Relaxed crystal structures

LuSb2O4Cl (P4/mmm), relaxed in r2SCAN:
{"group": "P4/mmm", "cell": {"a": 3.745, "c": 8.754}, "sites": [["Lu", "1a", 0, 0, 0], ["Sb", "2h", 0.5, 0.5, 0.2764], ["O", "4i", 0, 0.5, 0.1559], ["Cl", "1b", 0, 0, 0.5]]}

InSb2O4Cl (P4/mmm), relaxed in r2SCAN:
{"group": "P4/mmm", "cell": {"a": 3.721, "c": 8.759}, "sites": [["In", "1a", 0, 0, 0], ["Sb", "2h", 0.5, 0.5, 0.2749], ["O", "4i", 0, 0.5, 0.1529], ["Cl", "1b", 0, 0, 0.5]]}

LaSb2O4Cl (P4/mmm), relaxed in LDA:
{"group": "P4/mmm", "cell": {"a": 3.806, "c": 8.716}, "sites": [["La", "1a", 0, 0, 0], ["Sb", "2h", 0.5, 0.5, 0.2912], ["O", "4i", 0, 0.5, 0.1754], ["Cl", "1b", 0, 0, 0.5]]}

LuSb2O4Cl (P4212), no spin, relaxed in r2SCAN:
{"group": "P42_12", "cell": {"a": 7.653, "c": 8.902}, "sites": [["Lu", "2a", 0, 0, 0], ["Lu", "2c", 0, 0.5, -0.013], ["Sb", "8g", 0.2622, 0.7042, 0.2802], ["O", "8g", 0.249, 0.4657, 0.1661], ["O", "8g", 0.442, 0.7479, 0.1285], ["Cl", "2b", 0, 0, 0.5], ["Cl", "2c", 0, 0.5, 0.4869]]}

Sb3O4Cl (P4/mmm), relaxed in r2SCAN:
{"group": "P4/mmm", "cell": {"a": 3.797, "c": 8.894}, "sites": [["Sb", "1a", 0, 0, 0], ["Sb", "2h", 0.5, 0.5, 0.2824], ["O", "4i", 0, 0.5, 0.1662], ["Cl", "1b", 0, 0, 0.5]]}

ScSb2O4Cl (P4/mmm), relaxed in r2SCAN:
{"group": "P4/mmm", "cell": {"a": 3.681, "c": 8.684}, "sites": [["Sc", "1a", 0, 0, 0], ["Sb", "2h", 0.5, 0.5, 0.2723], ["O", "4i", 0, 0.5, 0.1484], ["Cl", "1b", 0, 0, 0.5]]}

PaSn2O4Cl (P4/mmm), relaxed in r2SCAN:
{"group": "P4/mmm", "cell": {"a": 3.838, "c": 8.896}, "sites": [["Pa", "1a", 0, 0, 0], ["Sn", "2h", 0.5, 0.5, 0.2931], ["O", "4i", 0, 0.5, 0.1446], ["Cl", "1b", 0, 0, 0.5]]}

Sn2TaO4Cl (P4/mmm), relaxed in r2SCAN:
{"group": "P4/mmm", "cell": {"a": 3.592, "c": 9.166}, "sites": [["Ta", "1a", 0, 0, 0], ["Sn", "2h", 0.5, 0.5, 0.2816], ["O", "4i", 0, 0.5, 0.129], ["Cl", "1b", 0, 0, 0.5]]}
